Relaxed structures: Pnnm OsP2(010) on R-3m Ba3V2O8(0001)

2 cells of OsP2(010) on 1 of Ba3V2O8(0001), with [101] along [1-210]; the film is strained by −1.9% and −2.1% in the plane and +0.6% along its normal. The learned potential PET-MAD placed the film on the substrate, for up to three pairs of terminations. DFT then relaxed up to 6 Å on each side of the interface, with the rest of the substrate held and the rest of the film rigid, and the same atoms of each slab alone.

The interface (9 Ba, 24 O, 16 Os, 32 P and 6 V atoms), relaxed in r2SCAN+rVV10:
87
Lattice="5.7508 0 0 -2.8754 4.9803 0 0 0 57.6" pbc="T T F"
Ba -2.87 4.979 6.637
O 2.853 0.064 7.085
O 4.268 2.442 7.095
O 1.503 2.477 7.099
V 2.876 1.658 7.686
O 2.874 4.974 9.103
Ba 0.001 3.327 9.176
O 2.877 1.642 9.399
V 0 0 10.814
O 0 1.615 11.38
O -1.476 4.173 11.38
O 1.476 4.173 11.38
Ba 2.875 1.66 11.955
Ba 0 3.32 13.586
O 1.399 0.808 14.161
O 4.352 0.808 14.161
O 2.875 3.365 14.161
V 0 0 14.744
O 0 3.32 16.189
Ba 2.875 1.66 16.318
O 0 0 16.447
V 0 3.32 17.892
O -1.399 2.512 18.476
O 1.399 2.512 18.476
O 0 4.936 18.476
Ba 0 0 19.05
Ba 2.875 1.66 20.681
O 0 1.705 21.256
O -1.399 4.128 21.256
O 1.399 4.128 21.256
V 0.001 3.321 21.82
O 2.724 1.605 23.266
Ba 0.094 0.044 23.448
O -0.043 3.304 23.527
V 2.891 1.671 24.967
O 4.295 0.854 25.481
O 3.004 3.285 25.51
O 1.527 0.932 25.688
Ba 0.011 3.338 25.986
P 3.651 0.478 28.673
P 2.195 2.999 28.674
Os 0.076 0.095 29.627
Os -1.399 2.565 29.619
P 0.856 2.216 30.259
P -0.573 4.691 30.259
P 3.742 2.211 31.714
P 2.311 4.706 31.709
Os 3.003 0.122 32.487
Os 1.563 2.616 32.487
P 0.824 0.526 33.243
P -0.615 3.016 33.243
P 3.691 0.527 34.687
P 2.253 3.017 34.687
Os 0.125 0.121 35.452
Os -1.313 2.611 35.452
P 0.873 2.212 36.211
P -0.564 4.702 36.211
P 3.745 2.214 37.655
P 2.308 4.704 37.655
Os 3.001 0.123 38.415
Os 1.563 2.613 38.415
P 0.815 0.524 39.179
P -0.623 3.014 39.179
P 3.691 0.527 40.617
P 2.253 3.017 40.617
Os 0.125 0.121 41.381
Os -1.313 2.611 41.381
P 0.873 2.212 42.14
P -0.564 4.702 42.14
P 3.745 2.214 43.585
P 2.308 4.704 43.585
Os 3.001 0.123 44.344
Os 1.563 2.613 44.344
P 0.815 0.524 45.109
P -0.623 3.014 45.109
P 3.702 0.528 46.547
P 2.264 3.018 46.547
Os 0.119 0.12 47.298
Os -1.319 2.611 47.298
P 0.868 2.214 48.066
P -0.57 4.704 48.066
P 3.718 2.205 49.529
P 2.281 4.695 49.529
Os 2.945 0.098 50.146
Os 1.507 2.588 50.146
P 0.786 0.511 51.098
P -0.651 3.001 51.098

The strained slab of Pnnm OsP2(010) alone (16 Os and 32 P atoms), relaxed in r2SCAN+rVV10:
48
Lattice="5.7508 0 0 -2.8754 4.9803 0 0 0 35.84" pbc="T T F"
P 3.718 0.533 6.689
P 2.281 3.023 6.689
Os 0.129 0.12 7.654
Os -1.309 2.61 7.654
P 0.931 2.243 8.273
P -0.507 4.733 8.273
P 3.812 2.247 9.736
P 2.374 4.737 9.736
Os 3.069 0.158 10.508
Os 1.631 2.648 10.508
P 0.889 0.559 11.265
P -0.549 3.049 11.265
P 3.753 0.558 12.709
P 2.316 3.048 12.709
Os 0.187 0.152 13.474
Os -1.25 2.642 13.474
P 0.936 2.243 14.232
P -0.502 4.733 14.232
P 3.808 2.245 15.677
P 2.37 4.735 15.677
Os 3.064 0.153 16.436
Os 1.626 2.644 16.436
P 0.878 0.555 17.201
P -0.56 3.045 17.201
P 3.753 0.558 18.638
P 2.316 3.048 18.638
Os 0.187 0.152 19.403
Os -1.25 2.642 19.403
P 0.936 2.243 20.162
P -0.502 4.733 20.162
P 3.808 2.245 21.606
P 2.37 4.735 21.606
Os 3.064 0.153 22.366
Os 1.626 2.644 22.366
P 0.878 0.555 23.131
P -0.56 3.045 23.131
P 3.764 0.559 24.569
P 2.326 3.049 24.569
Os 0.181 0.151 25.32
Os -1.256 2.641 25.32
P 0.931 2.245 26.088
P -0.507 4.735 26.088
P 3.781 2.236 27.551
P 2.343 4.726 27.551
Os 3.008 0.129 28.168
Os 1.57 2.619 28.168
P 0.849 0.542 29.12
P -0.589 3.032 29.12
